Relaxed structures from a DFT study of an N dangling bond (backed by two Si) near the interface of nitrided SiO2 on Si(001)

They can include metastable forms and reference structures, such as a clean host or a free molecule. Learned potentials proposed many of the starting structures, and made any amorphous part.

A reaction's end (H6N9O79Si169, net moment 1 μB), relaxed in r2SCAN:
263
Lattice="12.1738 0 0 0 12.1738 0 0.1774 0.0424 29.7856" pbc="T T T"
O 0.732 5.775 0.135
O 4.858 9.856 0.171
O 7.222 2.576 0.325
Si 10.693 11.727 0.338
Si 1.608 0.293 0.373
Si 8.768 3.049 0.568
O 1.253 3.402 0.631
Si 3.982 5.393 0.621
Si 10.763 7.887 0.604
Si 6.356 10.373 0.614
Si 5.781 1.91 0.673
Si 8.483 6.999 0.732
Si 3.413 9.287 0.728
Si 0.069 6.347 1.566
Si 9.794 1.262 1.745
Si 1.404 2.214 1.749
Si 10.937 9.882 1.816
Si 4.863 3.675 1.898
Si 8.61 4.969 1.892
Si 3.751 7.311 1.898
Si 7.344 8.649 1.907
Si 6.098 0.038 2.015
Si 2.412 10.941 1.972
Si 11.643 1.845 3.113
Si 10.556 5.447 3.099
Si 1.828 6.762 3.135
Si 8.024 0.622 3.225
Si 3.075 2.98 3.247
Si 6.738 4.331 3.205
Si 5.558 7.927 3.255
Si 9.159 9.291 3.252
Si 0.589 10.308 3.254
Si 4.233 11.645 3.308
Si 0.031 0.03 4.541
Si 7.374 2.48 4.541
Si 11.052 3.655 4.53
Si 2.429 4.89 4.489
Si 9.85 7.334 4.454
Si 6.144 6.111 4.609
Si 1.24 8.514 4.599
Si 4.892 9.766 4.581
Si 3.692 1.254 4.692
Si 8.573 11.033 4.669
Si 9.203 3.086 5.899
Si 0.66 4.284 5.919
Si 4.265 5.495 5.889
Si 8.021 6.728 5.878
Si 11.592 7.925 5.932
Si 3.079 9.139 5.937
Si 6.717 10.386 5.95
Si 1.832 0.627 5.963
Si 5.567 1.867 5.954
Si 10.424 11.618 5.97
Si 6.134 0.031 7.315
Si 9.798 1.274 7.295
Si 1.256 2.476 7.301
Si 4.911 3.696 7.284
Si 8.597 4.914 7.271
Si 12.215 6.107 7.286
Si 3.686 7.308 7.286
Si 7.369 8.54 7.265
Si 11.012 9.759 7.299
Si 2.467 10.963 7.296
Si 7.977 0.635 8.646
Si 6.747 4.32 8.63
Si 5.532 7.921 8.627
Si 9.175 9.157 8.648
Si 11.613 1.876 8.665
Si 3.088 3.076 8.654
Si 10.403 5.52 8.657
Si 1.865 6.713 8.659
Si 0.663 10.344 8.668
Si 4.294 11.586 8.65
Si 12.229 0.02 9.988
Si 3.678 1.239 9.998
Si 7.362 2.475 9.971
Si 11.024 3.71 10.015
Si 2.501 4.908 10.034
Si 6.145 6.129 10.029
Si 9.782 7.34 10.029
Si 1.255 8.521 10.045
Si 4.896 9.742 9.996
Si 8.57 10.977 10.008
Si 5.523 1.861 11.305
Si 9.186 3.101 11.331
Si 6.725 10.352 11.341
Si 10.417 11.577 11.344
Si 1.865 0.612 11.372
Si 0.676 4.293 11.389
Si 4.321 5.549 11.413
Si 7.967 6.727 11.407
Si 11.595 7.938 11.414
Si 3.081 9.134 11.401
Si 6.076 0.017 12.642
Si 9.833 1.268 12.63
Si 1.305 2.45 12.723
Si 4.98 3.683 12.687
Si 8.582 4.879 12.753
Si 12.213 6.1 12.764
Si 3.705 7.365 12.836
Si 7.335 8.56 12.754
Si 10.991 9.785 12.77
Si 2.418 10.948 12.757
Si 7.954 0.668 13.861
Si 3.183 3.062 14.025
Si 4.264 11.566 14.047
Si 11.642 1.823 14.051
Si 6.765 4.258 14.12
Si 10.411 5.425 14.133
Si 9.154 9.19 14.108
Si 1.823 6.741 14.154
Si 5.562 7.986 14.206
Si 0.606 10.363 14.203
Si 8.521 11.14 15.315
Si 3.75 1.236 15.391
Si 7.404 2.367 15.368
Si 2.519 4.848 15.374
Si 9.784 7.296 15.384
Si 12.181 0.058 15.54
Si 11.037 3.576 15.5
Si 6.158 6.053 15.505
Si 1.176 8.531 15.606
Si 4.954 9.891 15.562
Si 5.75 1.292 16.634
Si 1.86 0.926 16.75
Si 9.359 2.42 16.682
Si 0.876 3.877 16.716
Si 4.165 5.826 16.736
Si 7.927 6.978 16.732
Si 6.612 11.233 16.706
Si 10.108 12.184 16.704
Si 3.181 8.897 16.814
Si 11.374 8.077 16.894
O 3.703 7.364 17.04
O 7.248 8.495 17.021
H 10.786 9.445 16.952
O 1.385 2.413 17.292
H 5.576 1.853 18.001
O 0.725 4.902 17.974
O 2.326 12.16 18.017
O 9.012 3.222 18.117
O 4.227 5.171 18.234
N 9.955 11.348 18.253
O 0.41 10.486 18.39
N 7.177 10.808 18.368
Si 7.037 9.103 18.527
N 3.004 9.494 18.457
Si 1.95 10.803 18.828
Si 8.407 6.689 19.028
O 5.563 8.724 19.036
Si 8.467 11.668 19.109
Si 11.19 7.471 19.249
Si 11.194 10.586 19.218
O 8.188 1.097 19.301
O 8.133 8.284 19.421
Si 8.373 2.7 19.517
Si 0.838 5.228 19.552
O 7.14 5.845 19.557
Si 4.067 8.742 19.62
Si 3.805 5.596 19.749
N 9.946 6.208 19.68
O 0.425 6.796 19.742
O 6.899 3.291 19.897
O 3.702 7.199 19.961
O 2.338 4.981 20.095
N 10.966 9.024 20.06
O 11.878 4.342 20.297
O 1.958 11.037 20.426
O 11.331 11.71 20.402
Si 6.542 4.735 20.557
O 8.754 11.149 20.624
Si 10.36 4.799 20.705
O 4.944 4.93 20.694
N 9.388 3.301 20.803
O 4.046 9.63 20.982
Si 10.08 11.676 21.436
Si 2.913 10.583 21.649
Si 10.737 9.017 21.798
O 7.338 4.994 21.95
O 9.811 0.898 22.105
O 10.484 5.343 22.249
Si 9.299 2.404 22.318
O 9.43 8.187 22.257
O 3.47 11.95 22.303
O 10.482 10.498 22.44
O 12.041 8.474 22.595
O 2.166 9.714 22.775
O 7.833 2.248 23.037
O 5.838 0.51 23.091
O 10.371 3.011 23.348
Si 7.044 5.651 23.398
Si 10.988 4.488 23.535
O 5.446 5.532 23.477
O 7.426 7.219 23.546
Si 4.299 0.318 23.565
O 0.423 4.429 23.604
Si 0.946 9.111 23.625
Si 8.737 8.167 23.733
Si 6.979 1.234 23.991
O 2.888 5.252 24.008
O 3.841 1.77 24.162
O 8.385 9.653 24.309
O 7.92 0.082 24.573
O 7.79 4.791 24.552
Si 4.363 5.436 24.64
O 1.426 7.916 24.601
O 0.366 10.279 24.569
Si 1.566 4.643 24.716
H 9.649 7.53 24.677
O 4.146 11.392 24.744
O 10.379 5.043 24.919
O 10.285 11.452 25.092
O 6.176 1.961 25.241
Si 8.729 11 25.158
Si 4.617 2.459 25.44
O 4.647 4.082 25.486
O 4.511 6.79 25.513
O 1.88 3.301 25.555
Si 8.981 4.651 25.649
Si 11.661 10.925 25.745
O 1.074 5.652 25.856
O 5.357 9.39 25.899
Si 0.888 7.227 25.964
Si 4.35 10.649 26.149
O 11.493 7.454 26.234
O 9.054 3.152 26.257
Si 5.264 7.862 26.47
O 0.352 12.066 26.489
O 2.973 9.992 26.721
O 8.355 10.769 26.713
O 6.746 7.359 26.791
N 3.769 2.051 26.907
O 8.744 5.672 26.857
O 11.261 9.894 26.917
Si 2.285 2.942 27.085
O 1.699 7.763 27.241
O 9.211 8.215 27.275
Si 10.81 8.416 27.333
O 4.842 11.748 27.251
O 10.791 1.496 27.484
Si 8.15 7.018 27.492
Si 9.388 2.274 27.587
H 6.066 4.268 27.58
O 1.148 2.029 27.741
Si 2.866 8.727 27.741
Si 12.238 0.852 27.766
N 8.224 1.057 27.847
H 7.259 1.356 27.772
O 4.3 7.951 27.775
Si 4.203 0.847 28.052
H 6.556 4.231 28.137
O 2.334 4.253 28.062
Si 8.433 11.559 28.125
O 9.526 3.319 28.839
O 11.349 8.101 28.809
O 9.853 11.339 28.902
O 2.939 0.415 28.973
O 5.343 1.469 29.019
O 7.286 10.865 29.032
O 7.923 6.793 29.063
O 2.556 9.18 29.247
N 0.206 0.111 29.347
Si 2.074 4.701 29.619

A reaction's end (H6N9O79Si169, net moment 1 μB), relaxed in HSE06:
263
Lattice="12.1738 0 0 0 12.1738 0 0.1774 0.0424 29.7856" pbc="T T T"
O 0.753 5.754 0.161
O 4.878 9.817 0.214
Si 1.606 0.276 0.329
Si 10.688 11.709 0.292
O 7.196 2.628 0.433
Si 8.761 3.039 0.526
Si 4.027 5.366 0.589
Si 10.771 7.892 0.612
Si 6.38 10.353 0.597
Si 5.783 1.895 0.676
O 1.295 3.401 0.671
Si 8.504 6.984 0.742
Si 3.421 9.265 0.726
Si 0.08 6.343 1.568
Si 9.794 1.247 1.729
Si 1.417 2.187 1.753
Si 10.943 9.889 1.83
Si 4.861 3.652 1.942
Si 8.623 4.947 1.907
Si 3.752 7.279 1.908
Si 7.353 8.632 1.926
Si 6.113 0.017 2.025
Si 2.414 10.936 1.962
Si 11.641 1.825 3.096
Si 10.565 5.441 3.097
Si 1.834 6.754 3.143
Si 8.038 0.61 3.214
Si 6.749 4.316 3.209
Si 3.079 2.956 3.265
Si 5.56 7.911 3.255
Si 9.169 9.284 3.253
Si 0.6 10.303 3.252
Si 4.239 11.63 3.298
Si 0.038 0.024 4.544
Si 7.384 2.467 4.548
Si 11.065 3.642 4.524
Si 2.429 4.878 4.5
Si 9.861 7.321 4.459
Si 6.154 6.097 4.617
Si 1.253 8.505 4.603
Si 4.899 9.752 4.583
Si 3.702 1.235 4.702
Si 8.581 11.025 4.674
Si 9.217 3.073 5.891
Si 0.664 4.269 5.921
Si 4.272 5.48 5.887
Si 8.031 6.718 5.876
Si 11.602 7.917 5.929
Si 3.088 9.128 5.937
Si 6.725 10.377 5.947
Si 1.839 0.612 5.964
Si 5.579 1.849 5.955
Si 10.434 11.606 5.968
Si 6.144 0.018 7.318
Si 9.811 1.265 7.294
Si 1.266 2.463 7.303
Si 4.918 3.682 7.282
Si 8.607 4.901 7.267
Si 0.05 6.096 7.285
Si 3.695 7.294 7.285
Si 7.378 8.528 7.262
Si 11.021 9.747 7.298
Si 2.475 10.95 7.297
Si 7.989 0.624 8.641
Si 6.756 4.306 8.621
Si 5.541 7.908 8.62
Si 9.184 9.144 8.642
Si 4.303 11.574 8.647
Si 11.623 1.863 8.662
Si 3.097 3.065 8.651
Si 10.411 5.51 8.651
Si 1.873 6.7 8.653
Si 0.673 10.33 8.664
Si 3.688 1.227 9.991
Si 7.372 2.464 9.963
Si 11.034 3.7 10.007
Si 2.51 4.896 10.029
Si 6.154 6.116 10.021
Si 9.79 7.328 10.022
Si 1.264 8.506 10.038
Si 4.905 9.728 9.988
Si 8.58 10.965 9.999
Si 0.066 12.181 9.982
Si 5.534 1.85 11.295
Si 9.196 3.092 11.319
Si 6.734 10.34 11.328
Si 10.427 11.563 11.331
Si 1.876 0.599 11.362
Si 0.685 4.283 11.381
Si 4.33 5.538 11.403
Si 7.975 6.715 11.396
Si 11.603 7.924 11.403
Si 3.09 9.119 11.39
Si 9.843 1.255 12.61
Si 6.085 12.178 12.627
Si 1.315 2.438 12.708
Si 4.992 3.672 12.674
Si 8.592 4.869 12.742
Si 7.344 8.55 12.739
Si 2.427 10.934 12.742
Si 12.22 6.09 12.754
Si 3.715 7.353 12.825
Si 11.001 9.771 12.754
Si 7.966 0.656 13.839
Si 11.651 1.81 14.029
Si 3.194 3.049 14.008
Si 4.275 11.55 14.03
Si 6.776 4.247 14.107
Si 10.419 5.416 14.124
Si 1.83 6.732 14.141
Si 9.164 9.176 14.089
Si 5.573 7.975 14.191
Si 0.616 10.349 14.185
Si 7.415 2.35 15.344
Si 8.537 11.129 15.289
Si 3.76 1.219 15.369
Si 2.527 4.836 15.352
Si 9.791 7.29 15.373
Si 12.191 0.047 15.514
Si 11.046 3.558 15.477
Si 6.171 6.048 15.487
Si 4.967 9.878 15.543
Si 1.182 8.522 15.591
Si 5.763 1.27 16.602
Si 1.868 0.909 16.728
Si 9.369 2.401 16.659
Si 0.885 3.859 16.693
Si 4.173 5.82 16.709
Si 7.932 6.976 16.724
Si 6.631 11.216 16.676
Si 10.121 12.173 16.679
Si 3.191 8.891 16.799
Si 11.377 8.084 16.879
H 10.796 9.456 16.911
O 3.712 7.358 16.994
O 7.243 8.486 17.007
O 1.394 2.396 17.257
O 0.731 4.882 17.945
H 5.588 1.834 17.966
O 2.326 12.141 17.989
O 9.025 3.209 18.084
O 4.231 5.168 18.203
N 9.972 11.343 18.224
N 7.199 10.804 18.332
N 3.013 9.485 18.438
O 0.421 10.462 18.377
Si 7.043 9.103 18.511
Si 1.958 10.791 18.816
Si 8.414 6.686 19.02
O 5.569 8.75 19.026
Si 8.484 11.671 19.077
Si 11.19 7.469 19.235
Si 11.201 10.572 19.199
O 8.204 1.098 19.258
O 8.133 8.278 19.4
Si 8.387 2.7 19.491
Si 0.843 5.224 19.52
O 7.159 5.833 19.546
Si 4.074 8.741 19.609
Si 3.816 5.59 19.72
N 9.956 6.209 19.661
O 0.431 6.791 19.695
O 6.913 3.288 19.868
O 3.724 7.191 19.926
N 10.963 9.017 20.044
O 2.345 4.986 20.057
O 11.886 4.344 20.265
O 1.977 11.035 20.407
O 11.347 11.7 20.37
Si 6.553 4.725 20.545
O 8.771 11.157 20.588
Si 10.373 4.797 20.691
O 4.953 4.918 20.656
N 9.395 3.308 20.775
O 4.037 9.612 20.975
Si 10.095 11.681 21.402
Si 2.912 10.572 21.645
Si 10.725 9.024 21.787
O 7.326 4.986 21.942
O 9.843 0.913 22.044
O 10.507 5.332 22.23
Si 9.31 2.403 22.29
O 9.417 8.207 22.251
O 3.471 11.929 22.307
O 10.481 10.509 22.41
O 12.029 8.49 22.583
O 2.151 9.703 22.757
O 7.846 2.224 22.992
O 5.835 0.51 23.057
O 10.383 3.005 23.315
Si 7.042 5.645 23.395
Si 10.985 4.481 23.533
O 5.442 5.546 23.464
O 7.438 7.208 23.536
Si 4.31 0.306 23.561
O 0.418 4.431 23.625
Si 0.926 9.128 23.62
Si 8.733 8.175 23.734
Si 6.985 1.225 23.958
O 2.884 5.26 24.008
O 3.838 1.744 24.166
O 8.372 9.646 24.327
O 7.913 0.064 24.527
O 7.778 4.779 24.542
O 0.361 10.313 24.547
Si 4.365 5.431 24.631
O 1.381 7.936 24.607
Si 1.569 4.648 24.726
H 9.663 7.537 24.659
O 4.184 11.374 24.738
O 10.349 5.03 24.9
O 10.265 11.435 25.082
O 6.184 1.971 25.181
Si 8.704 11.003 25.179
Si 4.638 2.45 25.424
O 4.641 4.07 25.456
O 4.527 6.772 25.518
O 1.885 3.31 25.566
Si 8.963 4.617 25.652
Si 11.643 10.932 25.732
O 1.096 5.666 25.864
O 5.358 9.372 25.908
Si 0.871 7.233 25.971
Si 4.369 10.644 26.15
O 9.045 3.138 26.261
O 11.479 7.418 26.268
Si 5.26 7.849 26.48
O 0.312 12.076 26.489
O 2.985 9.998 26.717
O 8.335 10.803 26.726
O 8.722 5.669 26.835
O 6.727 7.348 26.849
N 3.795 2.048 26.898
O 11.277 9.868 26.884
Si 2.313 2.929 27.08
O 1.68 7.791 27.239
O 9.203 8.206 27.274
Si 10.797 8.415 27.333
O 4.846 11.738 27.257
O 10.847 1.634 27.487
Si 8.153 7.004 27.496
Si 9.326 2.23 27.611
Si 12.223 0.891 27.746
H 6.199 4.214 27.662
Si 2.862 8.736 27.73
O 1.211 1.994 27.753
H 6.582 3.587 27.781
O 4.279 7.94 27.77
Si 4.214 0.841 28.045
N 8.232 1.081 27.977
O 2.352 4.234 28.075
Si 8.419 11.648 28.133
O 9.504 3.361 28.831
O 11.328 8.123 28.822
O 9.854 11.25 28.919
O 2.941 0.371 28.953
O 7.321 10.819 29.048
O 5.26 1.484 29.086
O 7.967 6.775 29.077
H 5.122 5.646 29.235
O 2.571 9.178 29.247
N 0.199 0.119 29.337
Si 2.092 4.683 29.621

A reaction's end (H6N9O79Si169, net moment 1 μB), relaxed in HSE06:
263
Lattice="12.1738 0 0 0 12.1738 0 0.1774 0.0424 29.7856" pbc="T T T"
O 0.721 5.757 0.164
O 4.873 9.843 0.192
Si 10.699 11.736 0.349
Si 1.609 0.299 0.384
O 7.222 2.577 0.352
Si 8.766 3.047 0.587
Si 10.764 7.889 0.626
Si 6.365 10.371 0.632
Si 5.781 1.91 0.688
O 1.244 3.389 0.656
Si 3.966 5.383 0.654
Si 3.424 9.281 0.737
Si 8.493 6.994 0.754
Si 0.065 6.344 1.586
Si 9.795 1.262 1.763
Si 1.401 2.206 1.774
Si 10.938 9.888 1.828
Si 4.864 3.668 1.921
Si 8.612 4.965 1.913
Si 3.749 7.309 1.918
Si 7.348 8.645 1.92
Si 6.098 0.037 2.029
Si 2.415 10.938 1.975
Si 11.641 1.842 3.132
Si 10.557 5.446 3.115
Si 8.025 0.618 3.237
Si 6.739 4.328 3.221
Si 1.827 6.762 3.15
Si 3.076 2.975 3.264
Si 5.561 7.923 3.268
Si 9.162 9.291 3.261
Si 0.593 10.307 3.261
Si 4.231 11.643 3.317
Si 11.054 3.654 4.544
Si 2.43 4.888 4.499
Si 9.852 7.334 4.461
Si 0.033 0.025 4.551
Si 7.376 2.477 4.551
Si 6.146 6.109 4.621
Si 1.24 8.514 4.609
Si 4.892 9.765 4.587
Si 3.693 1.248 4.705
Si 8.573 11.03 4.679
Si 9.204 3.084 5.906
Si 0.664 4.282 5.927
Si 4.266 5.492 5.897
Si 8.024 6.727 5.884
Si 11.592 7.924 5.939
Si 3.081 9.137 5.942
Si 1.832 0.622 5.972
Si 5.569 1.863 5.962
Si 6.717 10.384 5.955
Si 10.425 11.614 5.977
Si 6.136 0.028 7.319
Si 9.802 1.272 7.298
Si 1.258 2.473 7.306
Si 4.913 3.694 7.288
Si 8.598 4.913 7.275
Si 0.044 6.105 7.29
Si 3.688 7.305 7.289
Si 7.37 8.537 7.268
Si 11.013 9.757 7.304
Si 2.469 10.959 7.3
Si 7.981 0.633 8.646
Si 6.748 4.317 8.631
Si 5.534 7.918 8.627
Si 9.176 9.154 8.648
Si 11.615 1.873 8.666
Si 3.091 3.074 8.656
Si 10.406 5.518 8.657
Si 1.867 6.71 8.659
Si 0.666 10.34 8.669
Si 4.297 11.583 8.651
Si 0.059 0.016 9.985
Si 3.682 1.235 9.996
Si 7.365 2.473 9.968
Si 11.027 3.708 10.013
Si 2.503 4.905 10.033
Si 6.146 6.126 10.028
Si 9.784 7.337 10.026
Si 1.257 8.516 10.043
Si 4.899 9.738 9.993
Si 8.573 10.974 10.005
Si 5.527 1.857 11.3
Si 9.189 3.1 11.325
Si 6.728 10.349 11.334
Si 10.421 11.572 11.336
Si 1.869 0.608 11.367
Si 0.679 4.291 11.386
Si 4.323 5.546 11.409
Si 7.969 6.724 11.402
Si 11.596 7.934 11.408
Si 3.083 9.129 11.395
Si 9.837 1.264 12.617
Si 6.079 12.187 12.634
Si 1.31 2.447 12.713
Si 4.985 3.679 12.68
Si 8.585 4.877 12.747
Si 7.338 8.558 12.745
Si 2.421 10.943 12.748
Si 12.213 6.098 12.758
Si 3.707 7.362 12.829
Si 10.995 9.781 12.759
Si 7.96 0.664 13.847
Si 11.645 1.818 14.034
Si 3.188 3.057 14.014
Si 4.268 11.559 14.036
Si 6.769 4.253 14.111
Si 10.413 5.423 14.128
Si 1.823 6.739 14.145
Si 9.158 9.186 14.094
Si 5.566 7.983 14.194
Si 0.61 10.358 14.19
Si 8.531 11.136 15.296
Si 3.755 1.228 15.376
Si 7.409 2.359 15.352
Si 2.52 4.845 15.359
Si 9.784 7.298 15.376
Si 12.186 0.056 15.52
Si 11.04 3.566 15.483
Si 6.162 6.053 15.491
Si 4.96 9.885 15.547
Si 1.178 8.529 15.597
Si 5.757 1.276 16.61
Si 1.863 0.919 16.733
Si 9.364 2.408 16.664
Si 0.878 3.866 16.698
Si 4.166 5.828 16.715
Si 7.924 6.981 16.723
Si 6.625 11.222 16.681
Si 10.115 12.181 16.683
Si 3.186 8.898 16.803
Si 11.372 8.089 16.882
H 10.79 9.46 16.932
O 3.706 7.365 17.012
O 7.235 8.489 17.015
O 1.388 2.405 17.267
H 5.583 1.834 17.976
O 0.722 4.886 17.955
O 2.323 12.152 17.998
O 9.023 3.21 18.098
O 4.227 5.175 18.21
N 9.967 11.352 18.234
N 7.192 10.807 18.341
N 3.01 9.494 18.446
O 0.418 10.472 18.387
Si 7.038 9.106 18.516
Si 1.956 10.801 18.819
Si 8.409 6.689 19.017
O 5.567 8.752 19.04
Si 8.478 11.672 19.083
Si 11.186 7.472 19.235
Si 11.196 10.58 19.202
O 8.197 1.098 19.278
O 8.129 8.28 19.406
Si 8.381 2.699 19.498
Si 0.837 5.227 19.527
O 7.155 5.836 19.551
Si 4.069 8.745 19.612
Si 3.809 5.596 19.724
N 9.949 6.21 19.667
O 0.422 6.793 19.709
O 6.907 3.288 19.879
O 3.717 7.197 19.938
N 10.96 9.021 20.048
O 2.339 4.99 20.067
O 11.88 4.346 20.277
O 1.975 11.047 20.414
O 11.34 11.704 20.382
Si 6.546 4.729 20.543
O 8.764 11.156 20.597
Si 10.366 4.8 20.693
O 4.947 4.924 20.664
N 9.388 3.306 20.789
O 4.032 9.615 20.983
Si 10.086 11.681 21.408
Si 2.909 10.579 21.646
Si 10.727 9.027 21.786
O 7.322 4.984 21.945
O 9.825 0.907 22.068
O 10.5 5.333 22.237
Si 9.303 2.403 22.301
O 9.422 8.204 22.255
O 3.473 11.935 22.312
O 10.475 10.508 22.419
O 12.028 8.491 22.588
O 2.147 9.719 22.767
O 7.845 2.229 23.028
O 5.834 0.51 23.086
O 10.376 3.006 23.331
Si 7.04 5.649 23.39
Si 10.989 4.48 23.53
O 5.442 5.544 23.472
O 7.435 7.211 23.537
Si 4.302 0.307 23.571
O 0.421 4.427 23.625
Si 0.928 9.124 23.621
Si 8.733 8.173 23.729
Si 6.978 1.229 23.983
O 2.888 5.263 24.017
O 3.836 1.752 24.172
O 8.371 9.649 24.321
O 7.781 4.787 24.545
O 7.907 0.074 24.576
Si 4.368 5.438 24.639
O 1.392 7.931 24.604
O 0.355 10.295 24.565
Si 1.569 4.653 24.727
H 9.654 7.542 24.669
O 4.165 11.382 24.752
O 10.36 5.034 24.905
O 10.27 11.439 25.097
O 6.173 1.96 25.226
Si 8.715 10.996 25.168
Si 4.617 2.455 25.437
O 4.652 4.076 25.469
O 4.533 6.782 25.52
O 1.893 3.319 25.57
Si 8.968 4.65 25.645
Si 11.647 10.92 25.748
O 1.085 5.668 25.863
O 5.354 9.387 25.923
Si 0.876 7.237 25.97
Si 4.353 10.651 26.163
O 9.049 3.163 26.276
O 11.483 7.434 26.26
Si 5.26 7.859 26.487
O 0.324 12.06 26.504
O 2.979 10 26.735
O 8.349 10.783 26.727
O 8.723 5.677 26.844
O 6.736 7.369 26.838
N 3.778 2.063 26.915
O 11.258 9.875 26.909
Si 2.291 2.945 27.096
O 1.684 7.791 27.239
O 9.207 8.209 27.285
Si 10.804 8.408 27.347
O 4.831 11.758 27.262
O 10.797 1.521 27.5
Si 8.148 7.014 27.509
Si 9.39 2.286 27.604
H 5.968 4.338 27.639
O 1.156 2.018 27.728
Si 2.862 8.733 27.747
Si 12.234 0.856 27.774
H 7.268 1.361 27.793
O 4.281 7.938 27.776
N 8.232 1.065 27.865
Si 4.204 0.86 28.064
O 2.329 4.239 28.093
Si 8.44 11.567 28.14
H 6.454 4.347 28.202
O 11.331 8.109 28.829
O 9.523 3.321 28.862
O 9.862 11.353 28.912
O 2.943 0.44 28.993
O 5.343 1.477 29.033
O 7.955 6.775 29.08
O 7.305 10.874 29.06
O 2.57 9.179 29.257
N 0.208 0.125 29.359
Si 2.062 4.686 29.647
